Relaxed crystal structures

Co6GaSn (P4/mmm), relaxed in r2SCAN:
{"group": "P4/mmm", "cell": {"a": 4.074, "c": 5.88}, "sites": [["Co", "1a", 0, 0, 0], ["Co", "1d", 0.5, 0.5, 0.5], ["Co", "4i", 0, 0.5, 0.2642], ["Ga", "1b", 0, 0, 0.5], ["Sn", "1c", 0.5, 0.5, 0]]}

Co6GaGe (P4/mmm), relaxed in r2SCAN:
{"group": "P4/mmm", "cell": {"a": 4.002, "c": 5.663}, "sites": [["Co", "1a", 0, 0, 0], ["Co", "1d", 0.5, 0.5, 0.5], ["Co", "4i", 0, 0.5, 0.2469], ["Ga", "1b", 0, 0, 0.5], ["Ge", "1c", 0.5, 0.5, 0]]}

Co6InGe (P4/mmm), relaxed in r2SCAN:
{"group": "P4/mmm", "cell": {"a": 4.065, "c": 5.908}, "sites": [["Co", "1a", 0, 0, 0], ["Co", "1d", 0.5, 0.5, 0.5], ["Co", "4i", 0, 0.5, 0.2298], ["In", "1b", 0, 0, 0.5], ["Ge", "1c", 0.5, 0.5, 0]]}
